Relaxed structures from a DFT study of atomic Cl adsorbed on Si-terminated tetragonal MoSi2(112) precovered with 19.4 Mo per nm²

They can include metastable forms and reference structures, such as a clean host or a free molecule. Learned potentials proposed many of the starting structures, and made any amorphous part.

A slab (ClMo48Si60), relaxed in rev-vdW-DF2 with the first 48 atoms held:
109
Lattice="12.8556 0 0 -3.222 9.6417 0 0 0 27.5" pbc="T T F"
Si 3.178 3.18 6
Si 9.606 3.18 6
Si -0.039 6.394 6
Si 6.389 6.394 6
Si 3.172 9.608 6
Si 9.6 9.608 6
Si 5.609 2.397 6.673
Si 12.036 2.397 6.673
Si 2.392 5.611 6.673
Si 8.82 5.611 6.673
Si -0.825 8.825 6.673
Si 5.603 8.825 6.673
Mo 1.581 1.583 7.321
Mo 8.009 1.583 7.321
Mo 4.793 4.797 7.321
Mo 11.22 4.797 7.321
Mo 1.576 8.011 7.321
Mo 8.004 8.011 7.321
Si 3.982 0.769 7.968
Si 10.41 0.769 7.968
Si 0.765 3.983 7.968
Si 7.193 3.983 7.968
Si 3.977 7.197 7.968
Si 10.404 7.197 7.968
Si 3.196 3.199 8.641
Si 9.624 3.199 8.641
Si -0.02 6.413 8.641
Si 6.407 6.413 8.641
Si 3.191 9.627 8.641
Si 9.619 9.627 8.641
Mo 5.597 2.385 9.289
Mo 12.024 2.385 9.289
Mo 2.38 5.599 9.289
Mo 8.808 5.599 9.289
Mo -0.836 8.813 9.289
Mo 5.591 8.813 9.289
Si 1.57 1.571 9.937
Si 7.997 1.571 9.937
Si 4.781 4.785 9.937
Si 11.209 4.785 9.937
Si 1.564 7.999 9.937
Si 7.992 7.999 9.937
Si 4 0.787 10.609
Si 10.428 0.787 10.609
Si 0.784 4.001 10.609
Si 7.212 4.001 10.609
Si 3.995 7.215 10.609
Si 10.423 7.215 10.609
Mo 3.193 3.191 11.265
Mo 9.608 3.18 11.267
Mo -0.027 6.411 11.292
Mo 6.397 6.404 11.265
Mo 3.18 9.611 11.274
Mo 9.609 9.62 11.284
Si 5.6 2.371 11.932
Si 12.016 2.381 11.908
Si 2.385 5.603 11.924
Si 8.792 5.584 11.937
Si -0.844 8.814 11.948
Si 5.596 8.805 11.918
Si 4.818 4.799 12.542
Si 1.581 1.607 12.561
Si 8.021 1.581 12.562
Si 11.201 4.808 12.561
Si 1.585 8.028 12.579
Si 8.025 8.005 12.587
Mo 10.448 0.78 13.243
Mo 0.757 4.026 13.158
Mo 7.219 3.98 13.223
Mo 4.011 7.207 13.239
Mo 10.427 7.202 13.197
Mo 3.996 0.801 13.262
Si 3.256 3.212 13.886
Si 9.584 3.185 13.938
Si 6.425 6.419 13.901
Si 3.223 9.595 13.895
Si -0.033 6.432 13.951
Si -3.216 9.623 14.002
Si -0.791 2.47 14.543
Si 2.506 5.656 14.642
Si 5.607 8.756 14.633
Si 5.612 2.309 14.744
Si 8.709 5.568 14.718
Si -0.72 8.932 14.698
Mo 8.086 1.533 15.144
Mo 1.619 1.786 15.126
Mo 4.926 4.788 15.1
Mo 11.117 4.809 15.171
Mo 8.045 7.994 15.213
Mo 1.703 8.059 15.206
Mo 0.67 4.376 15.875
Mo -2.28 7.293 15.893
Mo 10.614 0.773 15.951
Mo 7.214 3.913 16.149
Mo 3.869 0.929 16.229
Mo 4.055 7.112 16.207
Mo 6.345 0.305 16.547
Mo 3.009 3.828 16.536
Mo 0.606 0.051 16.58
Mo 6.686 6.373 16.643
Mo 9.695 3.26 16.689
Mo -0.69 2.485 17.055
Mo 5.488 8.924 17.106
Mo -0.177 8.238 17.198
Mo 5.158 2.882 17.27
Mo 9.178 5.707 17.339
Mo 1.703 6.321 17.254
Mo -0.878 5.886 17.635
Cl 10.329 5.816 19.481

A slab (ClMo48Si60), relaxed in rev-vdW-DF2 with the first 48 atoms held:
109
Lattice="12.8556 0 0 -3.222 9.6417 0 0 0 27.5" pbc="T T F"
Si 3.178 3.18 6
Si 9.606 3.18 6
Si -0.039 6.394 6
Si 6.389 6.394 6
Si 3.172 9.608 6
Si 9.6 9.608 6
Si 5.609 2.397 6.673
Si 12.036 2.397 6.673
Si 2.392 5.611 6.673
Si 8.82 5.611 6.673
Si -0.825 8.825 6.673
Si 5.603 8.825 6.673
Mo 1.581 1.583 7.321
Mo 8.009 1.583 7.321
Mo 4.793 4.797 7.321
Mo 11.22 4.797 7.321
Mo 1.576 8.011 7.321
Mo 8.004 8.011 7.321
Si 3.982 0.769 7.968
Si 10.41 0.769 7.968
Si 0.765 3.983 7.968
Si 7.193 3.983 7.968
Si 3.977 7.197 7.968
Si 10.404 7.197 7.968
Si 3.196 3.199 8.641
Si 9.624 3.199 8.641
Si -0.02 6.413 8.641
Si 6.407 6.413 8.641
Si 3.191 9.627 8.641
Si 9.619 9.627 8.641
Mo 5.597 2.385 9.289
Mo 12.024 2.385 9.289
Mo 2.38 5.599 9.289
Mo 8.808 5.599 9.289
Mo -0.836 8.813 9.289
Mo 5.591 8.813 9.289
Si 1.57 1.571 9.937
Si 7.997 1.571 9.937
Si 4.781 4.785 9.937
Si 11.209 4.785 9.937
Si 1.564 7.999 9.937
Si 7.992 7.999 9.937
Si 4 0.787 10.609
Si 10.428 0.787 10.609
Si 0.784 4.001 10.609
Si 7.212 4.001 10.609
Si 3.995 7.215 10.609
Si 10.423 7.215 10.609
Mo 3.183 3.188 11.258
Mo 9.619 3.193 11.305
Mo -0.03 6.391 11.276
Mo 6.396 6.411 11.28
Mo 3.177 9.615 11.275
Mo 9.608 9.612 11.273
Si 5.6 2.389 11.912
Si 12.018 2.38 11.932
Si 2.373 5.591 11.907
Si 8.801 5.599 11.94
Si -0.831 8.801 11.891
Si 5.584 8.82 11.93
Si 4.801 4.812 12.528
Si 1.594 1.567 12.551
Si 8.003 1.596 12.582
Si 11.235 4.807 12.592
Si 1.589 7.999 12.575
Si 7.998 8.033 12.595
Mo 4.028 0.779 13.173
Mo 10.426 0.811 13.221
Mo 0.785 3.978 13.233
Mo 7.205 4.012 13.228
Mo 3.985 7.232 13.219
Mo 10.434 7.212 13.202
Si 3.183 3.191 13.906
Si -0.017 6.374 13.933
Si 9.615 9.615 13.948
Si 9.609 3.21 14.015
Si 6.413 6.431 13.957
Si 3.139 9.589 13.972
Si -0.676 8.807 14.481
Si 5.587 2.488 14.613
Si 2.382 5.577 14.551
Si 5.566 8.906 14.649
Si -0.713 2.416 14.676
Si 8.873 5.661 14.692
Mo 1.772 1.498 15.119
Mo 4.779 4.897 15.075
Mo 7.936 1.636 15.17
Mo -1.559 4.881 15.244
Mo 1.583 7.877 15.247
Mo 7.928 8.108 15.2
Mo -2.497 7.674 15.926
Mo 4.272 0.73 15.979
Mo 10.423 1.012 16.016
Mo 4.041 7.242 16.035
Mo 1.044 3.785 16.108
Mo 7.175 4.114 16.08
Mo 3.883 3.106 16.582
Mo -0.056 0.732 16.665
Mo 9.505 3.451 16.75
Mo 6.456 6.46 16.708
Mo 3.503 9.605 16.706
Mo -0.096 6.328 16.761
Mo -0.643 8.866 17.045
Mo 2.325 5.623 17.082
Mo 9.059 6.006 17.215
Mo 6.015 8.878 17.274
Mo 6.213 2.258 17.408
Mo -1.005 3.087 17.361
Cl 7.445 7.265 18.863

A slab (ClMo48Si60), relaxed in rev-vdW-DF2 with the first 48 atoms held:
109
Lattice="12.8556 0 0 -3.222 9.6417 0 0 0 27.5" pbc="T T F"
Si 3.178 3.18 6
Si 9.606 3.18 6
Si -0.039 6.394 6
Si 6.389 6.394 6
Si 3.172 9.608 6
Si 9.6 9.608 6
Si 5.609 2.397 6.673
Si 12.036 2.397 6.673
Si 2.392 5.611 6.673
Si 8.82 5.611 6.673
Si -0.825 8.825 6.673
Si 5.603 8.825 6.673
Mo 1.581 1.583 7.321
Mo 8.009 1.583 7.321
Mo 4.793 4.797 7.321
Mo 11.22 4.797 7.321
Mo 1.576 8.011 7.321
Mo 8.004 8.011 7.321
Si 3.982 0.769 7.968
Si 10.41 0.769 7.968
Si 0.765 3.983 7.968
Si 7.193 3.983 7.968
Si 3.977 7.197 7.968
Si 10.404 7.197 7.968
Si 3.196 3.199 8.641
Si 9.624 3.199 8.641
Si -0.02 6.413 8.641
Si 6.407 6.413 8.641
Si 3.191 9.627 8.641
Si 9.619 9.627 8.641
Mo 5.597 2.385 9.289
Mo 12.024 2.385 9.289
Mo 2.38 5.599 9.289
Mo 8.808 5.599 9.289
Mo -0.836 8.813 9.289
Mo 5.591 8.813 9.289
Si 1.57 1.571 9.937
Si 7.997 1.571 9.937
Si 4.781 4.785 9.937
Si 11.209 4.785 9.937
Si 1.564 7.999 9.937
Si 7.992 7.999 9.937
Si 4 0.787 10.609
Si 10.428 0.787 10.609
Si 0.784 4.001 10.609
Si 7.212 4.001 10.609
Si 3.995 7.215 10.609
Si 10.423 7.215 10.609
Mo 3.185 3.181 11.282
Mo 9.611 3.188 11.27
Mo -0.026 6.403 11.291
Mo 6.39 6.401 11.257
Mo 3.182 9.606 11.28
Mo 9.607 9.627 11.277
Si 5.601 2.375 11.895
Si 12.015 2.39 11.94
Si 2.369 5.584 11.943
Si 8.801 5.605 11.907
Si -0.838 8.811 11.929
Si 5.583 8.802 11.912
Si 8.011 8.026 12.521
Si 1.58 1.607 12.598
Si 8.025 1.57 12.58
Si 4.803 4.779 12.565
Si 11.221 4.815 12.56
Si 1.592 8.024 12.582
Mo 4.013 0.792 13.206
Mo 10.427 0.805 13.227
Mo 7.229 3.998 13.176
Mo 3.997 7.187 13.23
Mo 10.405 7.243 13.227
Mo 0.779 4.015 13.255
Si 12.85 0.006 13.942
Si 6.381 6.401 13.926
Si 3.175 3.202 13.973
Si 9.566 3.178 13.957
Si -0.013 6.425 14
Si 3.207 9.564 13.955
Si 5.814 2.378 14.5
Si 8.778 5.694 14.566
Si -0.801 8.846 14.607
Si 5.601 8.786 14.552
Si 11.985 2.485 14.697
Si 2.444 5.598 14.704
Mo 11.137 4.92 15.104
Mo 8.004 8.11 15.075
Mo 8.058 1.443 15.25
Mo 1.501 1.651 15.245
Mo 4.982 4.687 15.156
Mo 1.628 8.047 15.204
Mo 3.961 1.282 15.865
Mo 7.57 3.923 15.997
Mo 10.488 0.76 16.066
Mo 0.801 4.114 16.148
Mo 4.268 6.999 16.069
Mo 10.285 7.275 16.155
Mo 10.168 3.15 16.638
Mo 7.226 6.285 16.623
Mo 0.114 0.017 16.749
Mo 3.085 9.569 16.746
Mo 3.185 4.094 16.841
Mo -0.187 6.464 16.807
Mo -0.402 8.924 17.045
Mo 5.753 2.461 17.078
Mo 5.457 8.837 17.092
Mo -0.34 2.251 17.398
Mo 2.169 6.433 17.363
Mo 9.49 5.43 17.502
Cl 4.332 3.333 18.896

A slab (ClMo48Si60), relaxed in rev-vdW-DF2 with the first 48 atoms held:
109
Lattice="12.8556 0 0 -3.222 9.6417 0 0 0 27.5" pbc="T T F"
Si 3.178 3.18 6
Si 9.606 3.18 6
Si -0.039 6.394 6
Si 6.389 6.394 6
Si 3.172 9.608 6
Si 9.6 9.608 6
Si 5.609 2.397 6.673
Si 12.036 2.397 6.673
Si 2.392 5.611 6.673
Si 8.82 5.611 6.673
Si -0.825 8.825 6.673
Si 5.603 8.825 6.673
Mo 1.581 1.583 7.321
Mo 8.009 1.583 7.321
Mo 4.793 4.797 7.321
Mo 11.22 4.797 7.321
Mo 1.576 8.011 7.321
Mo 8.004 8.011 7.321
Si 3.982 0.769 7.968
Si 10.41 0.769 7.968
Si 0.765 3.983 7.968
Si 7.193 3.983 7.968
Si 3.977 7.197 7.968
Si 10.404 7.197 7.968
Si 3.196 3.199 8.641
Si 9.624 3.199 8.641
Si -0.02 6.413 8.641
Si 6.407 6.413 8.641
Si 3.191 9.627 8.641
Si 9.619 9.627 8.641
Mo 5.597 2.385 9.289
Mo 12.024 2.385 9.289
Mo 2.38 5.599 9.289
Mo 8.808 5.599 9.289
Mo -0.836 8.813 9.289
Mo 5.591 8.813 9.289
Si 1.57 1.571 9.937
Si 7.997 1.571 9.937
Si 4.781 4.785 9.937
Si 11.209 4.785 9.937
Si 1.564 7.999 9.937
Si 7.992 7.999 9.937
Si 4 0.787 10.609
Si 10.428 0.787 10.609
Si 0.784 4.001 10.609
Si 7.212 4.001 10.609
Si 3.995 7.215 10.609
Si 10.423 7.215 10.609
Mo 3.185 3.183 11.274
Mo 9.61 3.187 11.269
Mo -0.026 6.407 11.301
Mo 6.393 6.402 11.256
Mo 3.183 9.603 11.279
Mo 9.607 9.627 11.275
Si 5.6 2.372 11.889
Si 12.016 2.39 11.935
Si 2.371 5.587 11.939
Si 8.804 5.608 11.903
Si -0.836 8.815 11.939
Si 5.585 8.8 11.91
Si 8.014 8.028 12.519
Si 1.579 1.609 12.595
Si 8.025 1.566 12.573
Si 4.803 4.775 12.561
Si 11.218 4.814 12.562
Si 1.596 8.018 12.598
Mo 4.016 0.791 13.215
Mo 10.426 0.801 13.229
Mo 0.777 4.014 13.237
Mo 7.228 3.996 13.162
Mo 4 7.183 13.23
Mo 10.408 7.244 13.225
Si 0.009 0.001 13.938
Si 9.565 3.169 13.946
Si 6.386 6.395 13.927
Si 3.208 9.568 13.944
Si 3.183 3.189 13.953
Si -0.02 6.424 14.025
Si 5.8 2.367 14.48
Si 8.783 5.718 14.549
Si 5.604 8.779 14.551
Si 11.978 2.47 14.683
Si 2.47 5.608 14.696
Si -0.768 8.863 14.677
Mo 11.129 4.908 15.117
Mo 8.004 8.122 15.072
Mo 8.056 1.429 15.244
Mo 1.499 1.668 15.231
Mo 4.989 4.676 15.153
Mo 1.654 8.061 15.224
Mo 3.952 1.345 15.936
Mo 7.605 3.938 15.959
Mo 10.475 0.763 16.076
Mo 0.753 4.174 16.084
Mo 4.314 6.968 16.077
Mo 10.313 7.3 16.13
Mo 10.158 3.161 16.648
Mo 7.239 6.274 16.632
Mo 0.109 0.038 16.746
Mo 3.122 3.998 16.726
Mo 3.116 9.57 16.735
Mo -0.21 6.546 16.791
Mo 5.868 2.45 17.028
Mo 5.475 8.829 17.097
Mo -0.493 9.092 17.167
Mo 2.172 6.341 17.35
Mo -0.32 2.287 17.372
Mo 9.493 5.461 17.492
Cl 0.6 7.62 19.005

A slab (Mo48Si60), relaxed in rev-vdW-DF2 with the first 48 atoms held:
108
Lattice="12.8556 0 0 -3.222 9.6417 0 0 0 27.5" pbc="T T F"
Si 3.178 3.18 6
Si 9.606 3.18 6
Si -0.039 6.394 6
Si 6.389 6.394 6
Si 3.172 9.608 6
Si 9.6 9.608 6
Si 5.609 2.397 6.673
Si 12.036 2.397 6.673
Si 2.392 5.611 6.673
Si 8.82 5.611 6.673
Si -0.825 8.825 6.673
Si 5.603 8.825 6.673
Mo 1.581 1.583 7.321
Mo 8.009 1.583 7.321
Mo 4.793 4.797 7.321
Mo 11.22 4.797 7.321
Mo 1.576 8.011 7.321
Mo 8.004 8.011 7.321
Si 3.982 0.769 7.968
Si 10.41 0.769 7.968
Si 0.765 3.983 7.968
Si 7.193 3.983 7.968
Si 3.977 7.197 7.968
Si 10.404 7.197 7.968
Si 3.196 3.199 8.641
Si 9.624 3.199 8.641
Si -0.02 6.413 8.641
Si 6.407 6.413 8.641
Si 3.191 9.627 8.641
Si 9.619 9.627 8.641
Mo 5.597 2.385 9.289
Mo 12.024 2.385 9.289
Mo 2.38 5.599 9.289
Mo 8.808 5.599 9.289
Mo -0.836 8.813 9.289
Mo 5.591 8.813 9.289
Si 1.57 1.571 9.937
Si 7.997 1.571 9.937
Si 4.781 4.785 9.937
Si 11.209 4.785 9.937
Si 1.564 7.999 9.937
Si 7.992 7.999 9.937
Si 4 0.787 10.609
Si 10.428 0.787 10.609
Si 0.784 4.001 10.609
Si 7.212 4.001 10.609
Si 3.995 7.215 10.609
Si 10.423 7.215 10.609
Mo 3.197 3.195 11.27
Mo 9.608 3.181 11.261
Mo -0.026 6.415 11.287
Mo 6.399 6.401 11.264
Mo 3.179 9.611 11.269
Mo 9.61 9.62 11.277
Si 5.594 2.367 11.931
Si 12.009 2.373 11.918
Si 2.385 5.603 11.932
Si 8.796 5.578 11.919
Si -0.849 8.823 11.94
Si 5.597 8.803 11.925
Si 8.026 1.573 12.546
Si 11.212 4.807 12.532
Si 1.571 1.616 12.571
Si 4.825 4.797 12.555
Si 1.58 8.035 12.579
Si 8.025 8.016 12.57
Mo 10.441 0.768 13.244
Mo 0.757 4.02 13.152
Mo 7.218 3.968 13.229
Mo 4.024 7.212 13.245
Mo 10.424 7.206 13.203
Mo 3.969 0.813 13.261
Si 3.238 3.238 13.908
Si -0.045 6.419 13.933
Si 6.448 6.405 13.898
Si 3.217 9.576 13.91
Si 12.834 0.009 14.006
Si 9.594 3.153 13.963
Si -0.823 2.459 14.557
Si 8.784 5.569 14.574
Si 5.617 2.293 14.715
Si 2.582 5.694 14.659
Si 5.629 8.715 14.708
Si -0.763 8.927 14.671
Mo 8.089 1.496 15.104
Mo 4.982 4.8 15.141
Mo 11.126 4.784 15.11
Mo 1.593 1.834 15.154
Mo 8.102 7.96 15.175
Mo 1.652 8.054 15.181
Mo 0.704 4.538 15.873
Mo -2.216 7.253 15.944
Mo 10.592 0.666 16.073
Mo 7.239 3.822 16.136
Mo 3.789 0.958 16.202
Mo 4.064 7.178 16.27
Mo 0.653 0.009 16.589
Mo 6.228 0.407 16.593
Mo 2.987 3.88 16.574
Mo 6.484 6.624 16.615
Mo 9.716 3.058 16.85
Mo -0.76 2.733 17.075
Mo 8.947 5.595 17.076
Mo -0.144 8.298 17.208
Mo 5.3 9.309 17.174
Mo 5.138 2.965 17.277
Mo 1.579 6.476 17.275
Mo -1.201 5.404 17.581
